Relaxed structures from a DFT study of a Ge dangling bond (backed by two Ge and one O) near the interface of HfO2 on Ge(001)

They can include metastable forms and reference structures, such as a clean host or a free molecule. Learned potentials proposed many of the starting structures, and made any amorphous part.

A periodic cell (Ge176H7Hf74O172, charge +1), relaxed in HSE06:
429
Lattice="11.3521 11.3521 0 -11.3521 11.3521 0 -0.0988 -0.4446 27.7928" pbc="T T T"
Ge -0.28 20.187 0.398
Ge 0.419 2.462 0.504
Ge -3.219 5.494 0.518
Ge -5.477 7.963 0.486
Ge 5.904 7.98 0.484
Ge 0.423 13.826 0.483
Ge -3.15 16.899 0.511
Ge -0.387 8.817 0.604
Ge -2.617 11.341 0.646
Ge -8.643 11.401 0.6
Ge 2.759 11.449 0.568
Ge 8.755 11.362 0.641
Ge -6.217 14.61 0.648
Ge 3.337 5.032 0.677
Ge 5.126 14.606 0.653
Ge 3.334 16.383 0.657
Ge -1.555 6.918 1.711
Ge -4.264 9.795 1.708
Ge 7.112 9.811 1.71
Ge -1.5 18.409 1.653
Ge 1.415 9.907 1.913
Ge -7.116 12.738 1.927
Ge 1.311 21.264 1.938
Ge -1.239 1.399 2.045
Ge 1.528 4.073 1.973
Ge 4.283 6.898 1.952
Ge -1.243 12.75 2.018
Ge 4.247 12.751 1.957
Ge -4.377 15.469 2.018
Ge 1.505 15.455 1.955
Ge 4.24 18.261 1.954
Ge 6.944 15.442 2.058
Ge -0.04 16.976 3.141
Ge -0.009 5.571 3.181
Ge -2.847 8.445 3.245
Ge -5.663 11.237 3.206
Ge 5.699 11.226 3.206
Ge -2.84 19.777 3.24
Ge 2.784 19.774 3.247
Ge 2.824 8.382 3.257
Ge -2.831 14.102 3.333
Ge 8.527 14.095 3.349
Ge 0.008 11.242 3.456
Ge -11.324 11.262 3.497
Ge -8.519 14.019 3.474
Ge 2.815 14.045 3.458
Ge -5.664 16.944 3.47
Ge 5.659 16.955 3.467
Ge -1.423 4.214 4.721
Ge 1.387 6.973 4.665
Ge -7.105 9.841 4.664
Ge 4.259 9.84 4.671
Ge -4.24 12.616 4.687
Ge 7.11 12.611 4.698
Ge -1.417 15.584 4.688
Ge 1.378 18.333 4.654
Ge -4.24 7.038 4.774
Ge -1.449 9.797 4.762
Ge -7.098 15.489 4.811
Ge 4.24 15.495 4.819
Ge -4.229 18.406 4.766
Ge -1.458 21.157 4.755
Ge 1.44 12.648 4.873
Ge -9.916 12.658 4.902
Ge 2.804 5.58 6.137
Ge -0.003 8.372 6.135
Ge -5.694 8.459 6.147
Ge -5.643 14.049 6.145
Ge 5.703 14.05 6.141
Ge 2.789 16.944 6.132
Ge -0.01 19.732 6.128
Ge -0.02 2.781 6.193
Ge -2.819 5.618 6.177
Ge 5.663 8.445 6.153
Ge -8.466 11.216 6.213
Ge -2.858 11.246 6.159
Ge 2.884 11.213 6.203
Ge 8.495 11.238 6.164
Ge -0.033 14.132 6.16
Ge -2.82 16.971 6.167
Ge -4.254 4.151 7.55
Ge -7.138 7.008 7.542
Ge 4.216 7.008 7.545
Ge -4.247 15.505 7.545
Ge -1.451 1.329 7.575
Ge 1.418 4.193 7.597
Ge -1.404 7.007 7.615
Ge -4.265 9.85 7.587
Ge 1.412 9.789 7.56
Ge 7.085 9.849 7.59
Ge -7.048 12.664 7.604
Ge -1.448 12.686 7.567
Ge 4.3 12.664 7.601
Ge 1.415 15.536 7.582
Ge -1.404 18.358 7.607
Ge 1.411 21.139 7.559
Ge -5.711 5.572 8.939
Ge 5.644 5.57 8.938
Ge -0.011 -0.122 8.955
Ge -2.835 2.772 9.003
Ge 2.857 2.755 8.984
Ge 0.009 5.588 9.03
Ge -8.548 8.391 9.008
Ge 2.803 8.387 9.009
Ge -2.824 8.458 9.011
Ge 8.529 8.455 9.009
Ge -5.653 11.248 9.033
Ge -0.013 11.233 8.951
Ge 5.696 11.246 9.031
Ge -2.835 14.126 9.001
Ge 2.853 14.107 8.979
Ge 0.006 16.935 9.019
Ge 1.411 1.306 10.331
Ge -4.283 7 10.324
Ge 7.07 7 10.322
Ge 1.41 12.658 10.327
Ge -1.379 4.152 10.432
Ge 4.242 4.196 10.435
Ge -7.12 9.819 10.385
Ge 4.231 9.817 10.383
Ge -4.231 12.693 10.416
Ge 7.118 12.693 10.415
Ge -1.378 15.504 10.428
Ge 4.239 15.547 10.434
Ge 1.375 7.015 10.48
Ge -1.396 9.865 10.476
Ge 9.955 9.862 10.476
Ge 1.376 18.362 10.472
Ge -2.817 5.658 11.736
Ge -2.814 17.012 11.732
Ge 0.039 2.663 11.82
Ge -5.717 8.366 11.76
Ge 5.634 8.364 11.759
Ge -8.55 11.259 11.759
Ge 2.801 11.255 11.754
Ge 0.04 14.017 11.816
Ge -5.671 14.095 11.812
Ge 5.68 14.094 11.811
Ge 2.754 5.561 11.886
Ge -2.771 11.359 11.879
Ge 8.579 11.358 11.878
Ge 2.754 16.914 11.883
Ge 0.005 8.45 11.967
Ge 0.008 19.8 11.965
Ge -4.074 4.079 13.106
Ge -4.3 9.895 13.066
Ge 7.05 9.896 13.063
Ge -4.069 15.432 13.1
Ge -7.154 6.973 13.244
Ge 4.2 6.97 13.245
Ge -7.188 12.715 13.168
Ge 4.162 12.71 13.159
Ge 1.33 4.127 13.303
Ge -1.455 6.991 13.341
Ge -9.883 9.916 13.335
Ge 1.471 9.915 13.332
Ge 1.33 15.48 13.298
Ge -1.453 18.344 13.34
Ge -1.318 1.335 13.412
Ge -1.313 12.688 13.409
Ge -5.44 5.634 14.296
Ge -5.431 16.987 14.292
Ge -5.847 11.161 14.427
Ge 5.499 11.157 14.424
Ge -0.542 5.08 14.531
Ge -3.159 8.352 14.544
Ge 8.195 8.357 14.544
Ge -0.54 16.433 14.527
Ge -2.258 3.287 14.586
Ge -8.176 8.732 14.636
Ge 3.171 8.724 14.637
Ge -2.255 14.64 14.58
Ge 2.613 2.527 14.693
O -4.569 7.205 14.691
O 6.784 7.211 14.686
Ge 2.617 13.88 14.681
Ge 0.258 0.073 14.908
Ge 0.263 11.426 14.9
O -6.99 10.009 15.211
O 4.355 10.006 15.208
O 1.47 1.326 15.511
O 1.478 12.677 15.507
H -5.028 11.812 15.556
H 6.318 11.809 15.553
O -5.49 5.188 16
H -0.097 5.335 15.96
O -5.474 16.539 15.996
H -0.094 16.685 15.956
O -7.866 14.187 16.149
O 3.509 14.194 16.122
O 2.575 8.444 16.233
O -8.766 8.452 16.233
O -3.356 8.801 16.245
O 7.992 8.807 16.244
O -2.701 3.017 16.273
O -0.462 10.766 16.319
O 10.887 10.77 16.331
O -2.703 14.37 16.267
O 2.993 5.626 16.389
O 2.992 16.983 16.366
O -2.896 5.93 16.679
O -2.893 17.289 16.668
Hf -4.784 7.105 16.848
Hf 6.568 7.11 16.843
O -0.005 7.893 17.018
O 0.008 19.248 17.01
O 4.963 8.092 17.141
O -6.383 8.094 17.152
O -7.042 11.895 17.34
O 4.307 11.889 17.326
Hf 1.801 6.892 17.44
Hf 1.808 18.249 17.428
Hf -3.889 4.175 17.465
Hf 4.007 9.813 17.548
O 2.063 10.641 17.535
O -9.286 10.65 17.535
O -3.29 11.845 17.496
O 8.067 11.844 17.503
O -5.606 14.381 17.511
O 5.753 14.375 17.505
Hf -3.894 15.531 17.451
Hf 3.942 4.386 17.582
Hf -7.343 9.817 17.554
Hf 3.95 15.741 17.554
Hf -8.951 12.66 17.727
Hf 2.399 12.653 17.712
O 0.231 5.631 17.928
O 0.234 16.983 17.912
Hf 0.228 9.695 18.04
Hf -5.162 12.459 17.973
Hf 6.189 12.452 17.96
Hf 0.235 21.05 18.045
O 2.17 3.327 18.139
O 2.175 14.674 18.107
Hf -1.548 6.704 18.188
Hf -3.203 9.811 18.156
Hf 8.155 9.814 18.161
O -5.266 10.29 18.21
O 6.083 10.285 18.205
Hf -1.543 18.056 18.172
O -5.542 5.626 18.346
O 5.802 5.631 18.345
Hf -1.643 1.544 18.537
O -3.781 7.706 18.521
O 7.566 7.711 18.519
Hf -1.645 12.892 18.52
O 0.472 1.211 18.582
O 0.472 12.558 18.568
O -1.521 8.609 18.816
O -1.513 10.884 18.842
O -1.521 19.964 18.784
O 2.759 5.668 18.921
O 1.825 8.317 18.903
O 9.837 10.889 18.875
O 2.767 17.018 18.895
O 1.836 19.673 18.897
O -0.925 3.471 18.982
O -3.065 5.252 18.97
O -3.345 14.06 18.957
O 8.009 14.064 18.969
O -0.927 14.82 18.963
O -3.069 16.604 18.955
Hf 0.868 4.271 19.317
Hf 0.874 15.613 19.285
O -7.417 9.874 19.566
O 3.927 9.864 19.561
O 2.86 12.472 19.744
O -8.489 12.482 19.761
Hf -4.605 6.437 19.925
O -5.626 12.33 19.866
O 5.721 12.325 19.853
O -7.128 15.122 19.884
O 4.22 15.121 19.859
Hf -4.605 17.792 19.919
O -3.618 10.187 20.13
O 0.571 10.218 20.058
O 7.723 10.185 20.135
O 0.598 21.577 20.053
O -1.145 6.124 20.186
O -1.148 17.491 20.17
Hf -2.319 4.032 20.472
O -5.405 8.166 20.517
O 5.948 8.165 20.523
Hf -2.32 15.384 20.452
O -1.311 1.38 20.616
Hf -5.627 10.244 20.564
Hf 5.714 10.241 20.556
Hf 0.981 12.208 20.649
O -1.304 12.711 20.598
Hf 0.98 0.864 20.662
Hf -8.951 9.112 20.745
Hf 2.398 9.098 20.747
O 1.233 14.227 20.819
Hf 3.376 16.795 20.845
O 1.234 2.884 20.851
Hf 3.377 5.438 20.87
Hf -6.942 13.445 20.909
Hf 4.406 13.447 20.882
O 1.216 5.454 21.045
Hf -1.791 10.412 20.959
Hf 9.537 10.434 20.986
O 1.216 16.797 21.006
O -3.547 5.432 21.332
O 3.331 7.363 21.344
O -3.537 16.79 21.32
O 3.324 18.718 21.337
O -6.015 5.792 21.468
O 5.345 5.792 21.472
O -0.919 3.918 21.92
Hf -0.396 6.762 21.937
O -1.815 8.592 21.903
O -0.922 15.256 21.894
Hf -0.388 18.122 21.92
O -1.817 19.957 21.906
O -7.187 9.564 22.029
O 4.169 9.557 22.025
O 2.008 10.841 21.983
O -9.342 10.852 21.993
O -3.309 14.377 22.043
O -3.303 3.032 22.073
O 0.887 8.327 22.135
O 0.887 19.691 22.13
O -5.933 11.685 22.219
O 5.426 11.672 22.214
Hf -6.208 7.773 22.395
Hf 5.155 7.768 22.404
O -0.451 11.232 22.356
O 10.908 11.248 22.358
O -2.987 11.507 22.363
O 8.363 11.514 22.375
O -8.14 13.114 22.493
O 3.211 13.101 22.468
O -6.032 14.518 22.509
O 5.328 14.497 22.477
O 3.018 15.743 22.519
O 3.016 4.413 22.561
Hf 0.99 15.26 22.611
Hf -1.682 1.871 22.744
Hf 0.992 3.92 22.652
O -4.613 9.233 22.723
O 6.746 9.216 22.744
Hf -1.69 13.203 22.722
Hf -4.607 4.507 22.776
Hf -4.591 15.858 22.759
O -1.843 6.461 23.349
Hf -7.71 11.239 23.295
Hf 3.644 11.23 23.28
O -1.827 17.814 23.339
O 0.347 2.08 23.407
O -4.597 6.714 23.363
O 6.751 6.694 23.38
Hf 0.599 9.888 23.442
O 0.346 13.418 23.378
Hf 0.601 21.25 23.444
O 0.616 17.087 23.515
O 0.589 5.741 23.57
Hf -2.981 8.227 23.633
Hf 8.381 8.224 23.646
Hf -4.557 11.175 23.726
Hf 6.793 11.172 23.735
Hf 3.846 14.564 23.948
Hf -7.514 14.579 23.99
O -6.751 7.509 24.331
O 4.586 7.493 24.337
O -8.918 9.884 24.306
O 2.437 9.874 24.297
O -1.786 3.444 24.449
O -1.021 9.078 24.432
O -1.793 14.782 24.408
O -1.023 20.436 24.43
O -6.357 10.445 24.619
O 4.994 10.442 24.614
O -2.051 12.359 24.617
O 9.31 12.364 24.623
O 1.853 3.727 24.696
O -3.954 4.572 24.733
O -4.622 12.982 24.743
O 6.736 12.984 24.748
O 1.861 15.062 24.651
O -3.96 15.891 24.722
O 4.912 16.087 24.711
O 4.885 4.729 24.815
O -3.374 9.909 24.876
O 7.978 9.911 24.888
O -8.254 12.779 24.928
O 3.098 12.768 24.905
Hf -1.974 16.759 25.044
Hf -1.981 5.424 25.062
O -11.056 11.227 25.132
O 0.294 11.221 25.127
Hf 1.127 1.748 25.243
Hf 1.127 13.092 25.212
Hf -5.27 6.323 25.27
Hf 6.077 6.31 25.289
Hf 1.447 17.095 25.43
Hf 1.411 5.794 25.489
O -3.245 7.028 25.455
O -3.227 18.361 25.454
Hf -7.677 8.885 25.554
Hf 3.681 8.887 25.554
Hf -1.636 10.654 25.568
Hf 9.721 10.652 25.581
Hf -3.096 13.841 25.596
Hf 8.269 13.811 25.627
O 2.158 7.577 25.748
O 2.184 18.885 25.678
O -0.395 5.892 26.217
O -0.353 17.109 26.151
O -0.149 2.481 26.684
O -6.114 7.815 26.651
O 5.24 7.817 26.652
O -0.148 13.816 26.659
O -2.715 15.48 26.945
O 2.602 16.317 26.903
H 0.31 19.387 26.884
O -2.716 4.122 26.962
O 2.532 5.001 26.962
O -2.828 11.882 26.983
O 8.513 11.942 26.991
H -5.855 13.764 27.028
H 5.51 13.756 27.041
O 3.448 9.978 27.239
O -7.956 9.937 27.253
O -4.653 6.062 27.618
O -1.46 9.676 27.592
O 9.859 9.769 27.574
O -9.783 12.22 27.608
O 1.58 12.229 27.595
O -4.634 17.427 27.618

A periodic cell (Ge176H7Hf74O172, net moment 1 μB), relaxed in HSE06:
429
Lattice="11.3521 11.3521 0 -11.3521 11.3521 0 -0.0988 -0.4446 27.7928" pbc="T T T"
Ge -0.252 8.723 0.257
Ge -0.284 20.183 0.41
Ge 0.414 2.47 0.503
Ge -3.168 5.534 0.529
Ge -5.46 7.969 0.491
Ge 5.895 7.976 0.49
Ge 0.416 13.815 0.49
Ge -3.16 16.896 0.515
Ge -2.58 11.327 0.628
Ge -8.648 11.407 0.601
Ge 2.713 11.407 0.597
Ge 3.33 5.034 0.683
Ge 8.754 11.358 0.65
Ge -6.223 14.613 0.658
Ge 5.128 14.605 0.663
Ge 3.335 16.381 0.67
Ge -1.508 7.022 1.666
Ge -4.243 9.802 1.707
Ge 7.101 9.813 1.715
Ge -1.507 18.404 1.661
Ge 1.32 9.866 1.879
Ge -7.12 12.739 1.934
Ge 4.225 12.74 1.941
Ge 1.31 21.267 1.942
Ge -1.245 1.406 2.048
Ge 1.509 4.09 1.976
Ge 4.263 6.91 1.958
Ge -1.239 12.738 2.029
Ge 1.503 15.447 1.959
Ge -4.382 15.469 2.028
Ge 6.958 15.465 2.037
Ge 4.249 18.264 1.953
Ge -0.041 16.97 3.144
Ge -0.044 5.605 3.155
Ge -2.844 8.421 3.237
Ge 2.795 8.416 3.236
Ge -5.659 11.231 3.197
Ge 5.686 11.235 3.206
Ge -2.848 19.779 3.242
Ge 2.789 19.774 3.246
Ge -2.827 14.098 3.33
Ge 8.517 14.109 3.346
Ge 0.031 11.233 3.456
Ge -11.329 11.266 3.497
Ge -8.532 14.026 3.467
Ge 2.811 14.034 3.462
Ge -5.675 16.952 3.468
Ge 5.665 16.956 3.468
Ge 1.38 6.98 4.646
Ge -1.423 4.229 4.709
Ge -7.103 9.843 4.663
Ge -1.456 9.8 4.744
Ge 4.247 9.841 4.664
Ge -4.243 12.615 4.684
Ge 7.105 12.617 4.692
Ge -1.42 15.582 4.691
Ge 1.377 18.334 4.652
Ge -4.243 7.054 4.77
Ge 7.114 7.057 4.769
Ge -7.107 15.493 4.809
Ge 4.238 15.495 4.811
Ge -1.463 21.159 4.755
Ge 1.426 12.649 4.879
Ge -9.923 12.664 4.903
Ge 2.792 5.59 6.127
Ge -0.01 8.378 6.122
Ge -5.648 14.05 6.138
Ge 5.7 14.053 6.14
Ge 2.789 16.943 6.13
Ge -0.012 19.733 6.125
Ge -0.03 2.792 6.187
Ge -2.828 5.624 6.17
Ge -5.7 8.455 6.151
Ge 5.653 8.454 6.151
Ge -8.469 11.219 6.208
Ge -2.857 11.241 6.151
Ge 2.88 11.218 6.202
Ge 8.489 11.244 6.161
Ge -0.032 14.136 6.167
Ge -2.824 16.972 6.164
Ge -4.255 4.155 7.546
Ge -7.145 7.012 7.542
Ge 4.209 7.011 7.54
Ge -4.252 15.506 7.542
Ge -1.454 1.334 7.572
Ge 1.413 4.199 7.591
Ge -1.407 7.012 7.607
Ge 1.407 9.789 7.553
Ge -4.269 9.854 7.583
Ge 7.079 9.853 7.588
Ge -7.051 12.667 7.601
Ge -1.454 12.686 7.564
Ge 4.296 12.666 7.599
Ge 1.41 15.544 7.583
Ge -1.408 18.361 7.605
Ge 1.408 21.142 7.556
Ge -5.715 5.574 8.936
Ge 5.639 5.572 8.934
Ge -0.016 11.234 8.946
Ge -0.015 -0.118 8.951
Ge -2.84 2.775 9.001
Ge 2.852 2.76 8.978
Ge 0.003 5.593 9.025
Ge -8.555 8.392 9.008
Ge 2.798 8.391 9.005
Ge -2.826 8.461 9.005
Ge 8.526 8.459 9.005
Ge -5.656 11.25 9.031
Ge 5.692 11.251 9.031
Ge -2.839 14.125 8.998
Ge 2.85 14.111 8.976
Ge 0.003 16.941 9.021
Ge 1.408 1.31 10.327
Ge -4.286 7.004 10.318
Ge 7.066 7.002 10.317
Ge 1.407 12.66 10.324
Ge -1.382 4.154 10.43
Ge 4.237 4.197 10.432
Ge -7.124 9.821 10.382
Ge 4.227 9.819 10.381
Ge -4.235 12.695 10.415
Ge 7.115 12.695 10.416
Ge -1.382 15.505 10.426
Ge 4.236 15.549 10.431
Ge 1.371 7.018 10.478
Ge -1.399 9.867 10.472
Ge 9.953 9.865 10.474
Ge 1.37 18.367 10.475
Ge -2.82 5.663 11.732
Ge -2.818 17.015 11.728
Ge 0.037 2.665 11.819
Ge -5.719 8.368 11.757
Ge 5.633 8.367 11.755
Ge -8.554 11.26 11.756
Ge 2.796 11.258 11.753
Ge 0.037 14.017 11.815
Ge -5.676 14.096 11.809
Ge 5.675 14.097 11.809
Ge 2.75 5.563 11.883
Ge -2.774 11.36 11.877
Ge 8.578 11.36 11.877
Ge 2.75 16.916 11.882
Ge 0.002 8.453 11.966
Ge 0.003 19.804 11.966
Ge -4.077 4.083 13.101
Ge -4.303 9.899 13.064
Ge 7.049 9.898 13.063
Ge -4.076 15.436 13.097
Ge -7.155 6.974 13.242
Ge 4.199 6.972 13.241
Ge -7.193 12.715 13.165
Ge 4.158 12.712 13.16
Ge 1.328 4.129 13.303
Ge -1.459 6.994 13.339
Ge -9.886 9.921 13.336
Ge 1.466 9.92 13.335
Ge 1.327 15.48 13.298
Ge -1.458 18.346 13.337
Ge -1.318 1.336 13.412
Ge -1.317 12.689 13.41
Ge -5.441 5.635 14.296
Ge -5.436 16.988 14.294
Ge -5.85 11.164 14.427
Ge 5.5 11.162 14.424
Ge -0.546 5.082 14.526
Ge -3.161 8.357 14.543
Ge 8.193 8.358 14.543
Ge -0.546 16.433 14.523
Ge -2.262 3.29 14.578
Ge -8.177 8.733 14.633
Ge 3.174 8.729 14.63
Ge -2.262 14.641 14.574
Ge 2.612 2.528 14.693
O -4.569 7.206 14.692
O 6.784 7.209 14.69
Ge 2.613 13.881 14.685
Ge 0.257 0.075 14.912
Ge 0.258 11.428 14.909
O -6.989 10.009 15.212
O 4.361 10.006 15.209
O 1.47 1.327 15.515
O 1.472 12.68 15.512
H -5.033 11.817 15.557
H 6.318 11.815 15.554
O -5.486 5.187 16
H -0.101 5.337 15.955
O -5.476 16.538 15.998
H -0.1 16.688 15.951
O -7.853 14.185 16.141
O 3.509 14.189 16.126
O -8.762 8.446 16.23
O 2.59 8.439 16.227
O -3.36 8.803 16.246
O 7.994 8.805 16.245
O -2.713 3.02 16.263
O -0.463 10.768 16.331
O 10.89 10.768 16.336
O -2.715 14.373 16.258
O 3.001 5.618 16.378
O 2.997 16.974 16.367
O -2.892 5.93 16.676
O -2.889 17.286 16.672
Hf -4.78 7.105 16.848
Hf 6.575 7.107 16.846
O 0.017 7.887 17.008
O 0.016 19.242 17.008
O 4.968 8.085 17.15
O -6.384 8.085 17.154
O -7.039 11.891 17.343
O 4.312 11.887 17.333
Hf 1.815 6.888 17.432
Hf 1.815 18.244 17.428
Hf -3.889 4.172 17.465
Hf 4.013 9.808 17.548
O -9.281 10.644 17.531
O 2.07 10.639 17.523
O -3.278 11.84 17.509
O 8.077 11.842 17.509
O -5.602 14.374 17.513
O 5.754 14.371 17.508
Hf -3.891 15.526 17.458
Hf 3.952 4.38 17.574
Hf -7.338 9.812 17.553
Hf 3.954 15.735 17.558
Hf 2.404 12.648 17.721
Hf -8.946 12.652 17.731
O 0.242 5.624 17.921
O 0.241 16.977 17.914
Hf 0.239 9.688 18.041
Hf 6.195 12.447 17.965
Hf -5.156 12.451 17.976
Hf 0.241 21.043 18.046
O 2.18 3.32 18.131
O 2.181 14.669 18.113
Hf -1.537 6.693 18.177
Hf -3.195 9.807 18.162
Hf 8.161 9.81 18.163
O -5.263 10.286 18.199
O 6.091 10.283 18.196
Hf -1.536 18.048 18.173
O -5.537 5.621 18.348
O 5.812 5.624 18.347
Hf -1.637 1.537 18.548
O -3.784 7.708 18.524
O 7.57 7.709 18.522
Hf -1.639 12.885 18.541
O 0.475 1.206 18.584
O 0.473 12.554 18.575
O -1.516 8.602 18.776
O -1.515 19.957 18.777
O 2.772 5.661 18.911
O 1.847 8.312 18.893
O -1.512 10.878 18.883
O 9.842 10.882 18.888
O 2.776 17.014 18.897
O 1.842 19.666 18.896
O -0.921 3.469 18.979
O -3.059 5.251 18.966
O -3.34 14.061 18.96
O 8.013 14.063 18.967
O -0.922 14.818 18.969
O -3.062 16.604 18.959
Hf 0.878 4.263 19.308
Hf 0.88 15.61 19.29
O -7.415 9.869 19.566
O 3.937 9.868 19.56
O -8.486 12.475 19.763
O 2.864 12.47 19.751
Hf -4.601 6.437 19.926
O -5.624 12.322 19.868
O 5.727 12.321 19.858
O -7.122 15.114 19.885
O 4.226 15.114 19.867
Hf -4.6 17.792 19.923
O 0.616 10.216 20.042
O 0.615 21.573 20.049
O -3.631 10.179 20.134
O 7.723 10.182 20.135
O -1.138 6.129 20.179
O -1.138 17.483 20.174
Hf -2.312 4.035 20.47
O -5.408 8.161 20.52
O 5.949 8.163 20.522
Hf -2.31 15.389 20.459
O -1.307 1.38 20.622
Hf -5.635 10.239 20.573
Hf 5.718 10.24 20.566
O -1.307 12.726 20.615
Hf 0.983 0.855 20.668
Hf -8.949 9.105 20.747
Hf 2.407 9.1 20.742
Hf 0.98 12.2 20.659
O 1.233 2.877 20.843
O 1.23 14.222 20.826
Hf 3.381 16.789 20.85
Hf 3.383 5.435 20.864
Hf -6.937 13.441 20.914
Hf 4.412 13.442 20.895
O 1.224 5.446 21.029
Hf -1.823 10.432 20.995
Hf 9.53 10.433 20.999
O 1.225 16.791 21.008
O -3.538 5.438 21.33
O 3.334 7.359 21.341
O -3.528 16.799 21.324
O 3.328 18.711 21.34
O -6.008 5.787 21.47
O 5.349 5.787 21.472
O -0.916 3.925 21.921
Hf -0.388 6.755 21.935
O -1.823 8.598 21.904
O -0.918 15.271 21.912
Hf -0.384 18.108 21.931
O -1.82 19.953 21.91
O -7.186 9.559 22.032
O 4.172 9.559 22.025
O -9.341 10.845 21.997
O 2.012 10.84 21.989
O -3.308 14.386 22.04
O -3.302 3.034 22.061
O 0.887 8.326 22.123
O 0.885 19.683 22.128
O -5.935 11.681 22.226
O 5.424 11.677 22.22
Hf -6.206 7.767 22.401
Hf 5.153 7.769 22.405
O -0.44 11.231 22.353
O 10.912 11.238 22.358
O -2.994 11.519 22.372
O 8.362 11.518 22.378
O -8.144 13.108 22.49
O 3.209 13.102 22.474
O -6.026 14.509 22.517
O 5.331 14.497 22.492
O 3.026 15.742 22.526
Hf 0.998 3.912 22.641
O 3.023 4.403 22.55
Hf 1.001 15.254 22.619
O -4.613 9.23 22.726
O 6.746 9.226 22.737
Hf -1.694 13.224 22.745
Hf -1.689 1.873 22.753
Hf -4.601 4.508 22.771
Hf -4.59 15.863 22.759
Hf -7.713 11.236 23.301
Hf 3.645 11.231 23.29
O 0.344 2.076 23.405
O -1.831 6.455 23.352
O -4.598 6.711 23.367
O 6.752 6.709 23.373
Hf 0.607 9.883 23.439
O 0.34 13.424 23.396
O -1.822 17.807 23.353
Hf 0.601 21.24 23.447
O 0.618 5.741 23.544
O 0.635 17.085 23.515
Hf -2.98 8.215 23.637
Hf 8.378 8.217 23.648
Hf -4.566 11.163 23.743
Hf 6.791 11.167 23.744
Hf -7.513 14.577 23.99
Hf 3.848 14.564 23.964
O -6.751 7.504 24.334
O 4.589 7.499 24.335
O -8.916 9.871 24.304
O 2.444 9.864 24.293
O -1.806 3.426 24.44
O -1.014 9.067 24.426
O -1.828 14.767 24.421
O -1.02 20.428 24.434
O -6.357 10.443 24.625
O 4.999 10.444 24.619
O -2.029 12.345 24.62
O 9.318 12.352 24.629
O 1.854 3.717 24.685
O -3.968 4.574 24.725
O 1.865 15.055 24.661
O -3.985 15.926 24.715
O 4.895 16.087 24.745
O 4.862 4.736 24.814
O -4.605 12.967 24.766
O 6.745 12.977 24.759
O -3.37 9.901 24.877
O 7.981 9.907 24.887
O -8.256 12.77 24.926
O 3.101 12.762 24.909
Hf -1.994 5.406 25.064
O -11.052 11.217 25.132
O 0.308 11.21 25.122
Hf -2 16.746 25.058
Hf 1.123 1.739 25.243
Hf 1.128 13.081 25.23
Hf -5.272 6.316 25.283
Hf 6.072 6.311 25.287
Hf 1.44 17.085 25.442
Hf 1.426 5.772 25.472
O -3.241 7.023 25.455
O -3.233 18.369 25.458
Hf -7.684 8.872 25.564
Hf 3.676 8.882 25.567
Hf -1.622 10.632 25.572
Hf 9.725 10.641 25.587
Hf -3.072 13.775 25.649
Hf 8.276 13.793 25.648
O 2.169 7.557 25.732
O 2.18 18.877 25.687
O -0.365 17.096 26.147
O -0.383 5.826 26.183
O -0.162 2.468 26.677
O -6.119 7.812 26.657
O 5.238 7.818 26.655
O -0.163 13.804 26.662
O -2.728 15.48 26.942
O 2.58 16.312 26.921
H 0.301 19.377 26.894
O -2.724 4.129 26.954
O 2.538 4.981 26.954
O -2.831 11.922 26.985
O 8.514 11.936 26.995
H -5.858 13.77 27.038
H 5.497 13.769 27.042
O -7.973 9.941 27.247
O 3.422 9.974 27.238
O -1.477 9.729 27.544
O -4.642 6.068 27.621
O 9.857 9.765 27.58
O -9.786 12.227 27.606
O 1.577 12.229 27.598
O -4.639 17.426 27.62
